Relaxed surfaces of SrNdGaO4 (I4mm)

Miller indices refer to the conventional cell with roughly a = 3.9 Å, c = 12.7 Å. A slab's termination, or an adsorbate's site, needn't be the most stable one. Unless it was free, the lattice is the bulk crystal's, which may come from another functional.

A (110) slab (4 Ga, 4 Nd, 16 O and 4 Sr atoms), relaxed in r2SCAN+rVV10 with the first 12 atoms held:
28
Lattice="5.3823 0 0 -2.6912 6.2181 0 0 0 26.2847" pbc="T T F"
Sr 2.691 0.001 11.797
Ga 0 1.706 11.797
Nd 2.691 3.526 11.797
O 0 3.835 11.797
O 2.691 5.891 11.797
O 1.346 1.875 13.142
O 4.037 1.875 13.142
Sr 0 0.001 14.488
Ga 2.691 1.706 14.488
Nd 0 3.526 14.488
O 2.691 3.835 14.488
O 0 5.891 14.488
O 0.993 2.011 7.984
Sr 2.689 6.211 9.031
Ga 2.505 1.774 9.072
O 0.043 6.013 9.073
O 2.881 3.785 9.244
Nd -0.015 3.604 9.253
O 4.113 1.803 10.299
O 1.415 1.896 10.59
O 4.106 1.896 15.695
O 1.422 1.803 15.986
Nd 2.676 3.604 17.032
O 0.19 3.785 17.04
Ga -0.186 1.774 17.213
O 2.734 6.013 17.212
Sr -0.002 6.211 17.254
O 3.684 2.011 18.301

A (110) slab (4 Ga, 4 Nd, 16 O and 4 Sr atoms), relaxed in r2SCAN+rVV10 with the first 14 atoms held:
28
Lattice="5.3823 0 0 -2.6912 6.2181 0 0 0 24.9391" pbc="T T F"
Sr 2.691 0.001 10.451
Ga 0 1.706 10.451
Nd 2.691 3.526 10.451
O 0 3.835 10.451
O 2.691 5.891 10.451
O 1.346 1.875 11.797
O 4.037 1.875 11.797
Sr 0 0.001 13.142
Ga 2.691 1.706 13.142
Nd 0 3.526 13.142
O 2.691 3.835 13.142
O 0 5.891 13.142
O 1.346 1.875 14.488
O 4.037 1.875 14.488
Ga 2.691 1.781 7.639
O 0 5.859 7.9
Sr 2.691 6.199 7.858
Nd 0 3.652 8.043
O 2.691 3.9 8.013
O 1.317 1.849 9.008
O 4.066 1.849 9.008
O 0 3.938 15.5
Nd 2.691 3.605 15.762
O 2.691 5.978 15.782
Ga 0 1.732 15.95
Sr 2.691 0.079 16.031
O 1.494 2.092 17.106
O 3.888 2.092 17.106

A (001) slab (3 Ga, 3 Nd, 12 O and 3 Sr atoms), relaxed in r2SCAN+rVV10 with the first 7 atoms held:
21
Lattice="3.8059 0 0 0 3.8059 0 0 0 32.1183" pbc="T T F"
O 1.903 1.903 13.978
Sr 0 0 14.307
Ga 1.903 1.903 16.011
O 1.903 0 16.18
O 0 1.903 16.18
Nd 0 0 17.832
O 1.903 1.903 18.14
O 0 0 7.774
Sr 1.903 1.903 7.963
Ga 0 0 9.692
O 1.903 0 9.958
O 0 1.903 9.958
Nd 1.903 1.903 11.558
O 0 0 11.971
O 0 0 20.286
Sr 1.903 1.903 20.494
Ga 0 0 22.259
O 1.903 0 22.481
O 0 1.903 22.481
Nd 1.903 1.903 24.057
O 0 0 24.464

A (101) slab (8 Ga, 8 Nd, 32 O and 8 Sr atoms), relaxed in r2SCAN+rVV10 with the first 24 atoms held:
56
Lattice="3.8059 0 0 0 13.0055 0 0 0 30.1267" pbc="T T F"
O 1.903 1.996 12.022
O 0 8.499 12.022
Sr 1.903 4.277 12.72
Sr 0 10.779 12.72
O 0 6.068 13.269
O 1.903 12.571 13.269
Nd 0 1.144 13.752
Nd 1.903 7.647 13.752
O 0 3.405 14.444
O 1.903 9.908 14.444
Ga 0 5.349 15.039
Ga 1.903 11.852 15.039
O 1.903 5.511 15.088
O 0 12.014 15.088
O 1.903 0.883 15.662
O 0 7.385 15.662
Sr 1.903 3.163 16.359
Sr 0 9.666 16.359
O 0 4.955 16.908
O 1.903 11.457 16.908
Nd 0 0.031 17.391
Nd 1.903 6.533 17.391
O 0 2.292 18.083
O 1.903 8.795 18.083
O 1.903 7.673 7.575
Ga 0 8.016 7.884
O 0 9.603 8.779
O 1.903 3.135 8.959
Sr 1.903 5.375 9.158
Sr 0 11.918 9.248
O 1.903 0.418 9.483
O 0 7.018 9.471
Nd 0 2.333 9.976
Nd 1.903 8.812 10.202
O 0 4.595 10.87
O 1.903 10.948 10.916
Ga 1.903 0.089 11.366
Ga 0 6.464 11.392
O 1.903 6.682 11.447
O 0 0.115 11.472
Ga 0 4.12 18.684
O 1.903 4.375 18.727
Ga 1.903 10.735 18.656
O 0 10.82 18.72
O 0 6.342 19.228
O 1.903 12.679 19.295
Sr 0 8.572 19.947
Sr 1.903 1.962 20.321
O 0 4.083 20.726
O 1.903 10.376 20.713
Nd 1.903 5.485 20.782
Nd 0 11.913 20.908
O 0 0.962 21.381
O 1.903 7.64 21.536
Ga 1.903 9.311 22.267
O 0 9.791 22.564

A (100) slab (6 Ga, 6 Nd, 24 O and 6 Sr atoms), relaxed in r2SCAN+rVV10:
42
Lattice="3.8059 0 0 0 12.4362 0 0 0 25.0347" pbc="T T F"
O 0 8.27 7.541
O 0 1.819 7.656
Ga 1.903 1.581 7.788
Sr 1.903 6.21 7.841
O 1.903 12.063 7.908
Nd 1.903 9.82 7.975
O 1.903 3.887 8.112
Nd 0 3.508 9.477
O 0 5.977 9.479
Ga 0 7.966 9.594
O 1.903 8.094 9.628
O 0 10.047 9.62
Sr 0 0.018 9.682
O 1.903 1.776 9.679
O 0 8.052 11.519
Ga 1.903 1.706 11.575
O 0 1.857 11.567
Sr 1.903 6.219 11.562
O 1.903 12.088 11.64
O 1.903 3.825 11.681
Nd 1.903 9.743 11.683
Nd 0 3.524 13.351
O 0 5.87 13.395
O 0 10.043 13.353
Sr 0 0.001 13.473
O 1.903 1.834 13.515
Ga 0 7.924 13.46
O 1.903 8.075 13.468
Ga 1.903 1.748 15.44
O 0 1.876 15.407
O 1.903 3.829 15.414
Sr 1.903 6.236 15.352
O 0 7.994 15.355
Nd 1.903 9.726 15.557
O 1.903 12.195 15.555
O 0 10.105 16.922
Nd 0 3.602 17.06
O 0 5.845 17.126
Ga 0 7.799 17.247
Sr 0 12.428 17.194
O 1.903 8.037 17.379
O 1.903 2.052 17.494

A (001) slab (9 Ga, 9 Nd, 36 O and 9 Sr atoms), relaxed in r2SCAN+rVV10 with the first 21 atoms held:
63
Lattice="5.3823 0 0 2.6912 8.0735 0 0 0 32.1183" pbc="T T F"
O 2.691 0 13.978
O 5.382 2.691 13.978
O 2.691 5.382 13.978
Sr 0 0 14.307
Sr 2.691 2.691 14.307
Sr 5.382 5.382 14.307
Ga 2.691 0 16.011
Ga 5.382 2.691 16.011
Ga 2.691 5.382 16.011
O 1.346 1.346 16.18
O 4.037 1.346 16.18
O 1.346 4.037 16.18
O 4.037 4.037 16.18
O 4.037 6.728 16.18
O 6.728 6.728 16.18
Nd 0 0 17.832
Nd 2.691 2.691 17.832
Nd 5.382 5.382 17.832
O 2.691 0 18.14
O 5.382 2.691 18.14
O 2.691 5.382 18.14
O 0.005 -0.001 7.775
O 2.692 2.691 7.775
O 5.376 5.383 7.775
Sr 2.692 0 7.964
Sr 5.383 2.691 7.964
Sr 2.691 5.382 7.964
Ga 0.002 0 9.694
Ga 2.692 2.691 9.693
Ga 5.38 5.382 9.694
O 1.349 1.343 9.961
O 4.04 1.348 9.955
O 4.034 4.039 9.964
O 6.726 4.035 9.953
O 4.036 6.728 9.969
O 6.728 6.728 9.951
Nd 2.699 0.001 11.558
Nd 5.384 2.691 11.559
Nd 2.682 5.382 11.558
O 5.367 0.002 11.971
O 2.688 2.691 11.971
O 5.401 5.381 11.971
O 2.692 2.692 20.228
O 5.432 5.455 20.321
O 8.025 8.003 20.321
Sr 5.383 2.693 20.495
Sr 2.7 5.403 20.502
Sr 5.375 8.055 20.502
Ga 2.692 2.693 22.154
Ga 5.409 5.405 22.302
Ga 8.049 8.054 22.302
O 1.341 1.362 22.364
O 4.043 4.024 22.363
O 4.016 1.337 22.464
O 1.369 4.048 22.463
O 4.038 6.73 22.559
O 6.729 6.729 22.759
Nd 5.384 2.693 24.048
Nd 2.565 0.189 24.097
Nd 2.82 5.197 24.097
O 2.691 2.693 24.448
O 0.237 0.3 24.541
O 5.149 5.087 24.54
